Relaxed crystal structures

YSe2 (P21/c), relaxed in r2SCAN:
{"group": "P2_1/c", "cell": {"a": 8.276, "b": 4.083, "c": 8.259, "beta": 90.19}, "sites": [["Y", "4e", 0.2744, 0.2788, 0.1268], ["Se", "4e", 0.6299, 0.2581, 0.1255], ["Se", "4e", -0.0027, 0.3131, 0.3807]]}

Y6Se11 (Pm), relaxed in r2SCAN:
{"group": "Pm", "cell": {"a": 4.02, "b": 12.153, "c": 8.288, "beta": 89.97}, "sites": [["Y", "1a", 0.48, 0, 0.272], ["Y", "2c", 0.5549, 0.3324, 0.2468], ["Y", "2c", 1.0082, 0.172, 0.7171], ["Y", "1b", 0.0411, 0.5, 0.705], ["Se", "1a", 0.499, 0, 0.6214], ["Se", "2c", 0.5314, 0.3372, 0.6123], ["Se", "2c", 0.0139, 0.1676, 0.3576], ["Se", "1b", 0.0437, 0.5, 0.3437], ["Se", "1a", 0.8977, 0, -0.0106], ["Se", "2c", 0.4909, 0.165, -0.017], ["Se", "2c", 0.0928, 0.3546, 0.9835]]}

Y2Se3S (Pc), relaxed in r2SCAN:
{"group": "Pc", "cell": {"a": 8.236, "b": 4.039, "c": 8.124, "beta": 90.2}, "sites": [["Y", "2a", 0.268, 0.5324, 0.127], ["Y", "2a", 0.7279, 0.9767, 0.8733], ["Se", "2a", 0.6279, 0.5091, 0.1254], ["Se", "2a", 0.3676, 0.9935, 0.8745], ["Se", "2a", 0.9944, 0.5509, 0.3826], ["S", "2a", 0.001, 0.896, 0.6151]]}

Y6Se9S2 (Pm), relaxed in r2SCAN:
{"group": "Pm", "cell": {"a": 3.99, "b": 12.071, "c": 8.218, "beta": 90.05}, "sites": [["Y", "1a", 0.48, 0, 0.275], ["Y", "2c", 0.5504, 0.3352, 0.2335], ["Y", "2c", 0.0096, 0.176, 0.7138], ["Y", "1b", 0.0402, 0.5, 0.7208], ["Se", "1a", 0.498, 0, 0.6212], ["Se", "2c", 0.5287, 0.3396, 0.6106], ["Se", "2c", 0.0108, 0.1697, 0.354], ["Se", "1b", 0.0407, 0.5, 0.339], ["Se", "1a", 0.8945, 0, 0.9876], ["Se", "2c", 0.4919, 0.1626, 0.981], ["S", "2c", 0.0875, 0.3519, 0.9801]]}

Y6Se11 (C222), relaxed in r2SCAN:
{"group": "C222", "cell": {"a": 5.732, "b": 16.991, "c": 8.284}, "sites": [["Y", "4k", 0.25, 0.25, 0.7418], ["Y", "8l", 0.2465, 0.0844, 0.2771], ["Se", "2a", 0, 0, 0], ["Se", "4g", 0, 0.156, 0], ["Se", "4g", 0, 0.3485, 0], ["Se", "4k", 0.25, 0.25, 0.3715], ["Se", "8l", 0.2467, 0.4178, 0.6336]]}

YSe2 (P21/c), relaxed in r2SCAN:
{"group": "P2_1/c", "cell": {"a": 9.266, "b": 4.075, "c": 8.255, "beta": 116.58}, "sites": [["Y", "4e", 0.2745, 0.2752, 0.2636], ["Se", "4e", 0.6298, 0.2447, 0.4402], ["Se", "4e", -0.0026, 0.3113, 0.3791]]}

La2Y4Se11 (Pm), relaxed in r2SCAN:
{"group": "Pm", "cell": {"a": 4.1, "b": 12.335, "c": 8.405, "beta": 90.01}, "sites": [["Y", "1a", 0.48, 0, 0.268], ["Y", "2c", 0.5729, 0.3339, 0.2376], ["La", "2c", 0.0185, 0.1743, 0.708], ["Y", "1b", 0.0539, 0.5, 0.6953], ["Se", "1a", 0.51, 0, 0.6102], ["Se", "2c", 0.5425, 0.345, 0.6002], ["Se", "2c", 0.0231, 0.1689, 0.3417], ["Se", "1b", 0.0556, 0.5, 0.3328], ["Se", "1a", 0.8921, 0, 0.9889], ["Se", "2c", 0.5012, 0.1641, 0.9828], ["Se", "2c", 0.1123, 0.3552, 0.977]]}

La2Y4Se9S2 (Pm), no spin, relaxed in r2SCAN:
{"group": "Pm", "cell": {"a": 4.066, "b": 12.26, "c": 8.345, "beta": 90.06}, "sites": [["Y", "1a", 0.48, 0, 0.268], ["Y", "2c", 0.5624, 0.3366, 0.2179], ["La", "2c", 0.0148, 0.1784, 0.7002], ["Y", "1b", 0.0485, 0.5, 0.7088], ["Se", "1a", 0.505, 0, 0.6067], ["Se", "2c", 0.5351, 0.3478, 0.5943], ["Se", "2c", 0.0157, 0.1707, 0.3334], ["Se", "1b", 0.0481, 0.5, 0.3209], ["Se", "1a", 0.8874, 0, 0.9821], ["Se", "2c", 0.498, 0.1596, 0.9764], ["S", "2c", 0.0981, 0.3526, 0.9685]]}

Y2ScRhSe6 (P21/c), relaxed in r2SCAN:
{"group": "P2_1/n", "cell": {"a": 6.583, "b": 7.182, "c": 9.649, "beta": 87.62}, "sites": [["Y", "4e", 0.9546, 0.1097, 0.2434], ["Sc", "2b", 0.5, 0, 0], ["Rh", "2c", 0.5, 0, 0.5], ["Se", "4e", 0.1416, 0.4632, 0.2382], ["Se", "4e", 0.6791, 0.3225, 0.0643], ["Se", "4e", 0.6654, 0.309, 0.4385]]}

Y2Se3 (Pnma), no spin, relaxed in r2SCAN:
{"group": "Pnma", "cell": {"a": 11.124, "b": 4.022, "c": 11.026}, "sites": [["Y", "4c", 0.9877, 0.25, 0.3126], ["Y", "4c", 0.3072, 0.25, 0.5028], ["Se", "4c", 0.0457, 0.25, 0.8737], ["Se", "4c", 0.8816, 0.25, 0.5556], ["Se", "4c", 0.2258, 0.25, 0.1943]]}

Y4Se5S (Pmc21), relaxed in r2SCAN:
{"group": "Pmc2_1", "cell": {"a": 3.993, "b": 10.881, "c": 11.085}, "sites": [["Y", "2a", 0, 0.0651, 0.986], ["Y", "2b", 0.5, 0.432, 0.0082], ["Y", "2a", 0, 0.254, 0.3097], ["Y", "2b", 0.5, 0.2549, 0.7002], ["Se", "2a", 0, 0.6204, 0.0465], ["Se", "2b", 0.5, 0.8744, 0.9577], ["S", "2a", 0, 0.3046, 0.8853], ["Se", "2b", 0.5, 0.1929, 0.1206], ["Se", "2a", 0, 0.9412, 0.2269], ["Se", "2b", 0.5, 0.5511, 0.7723]]}
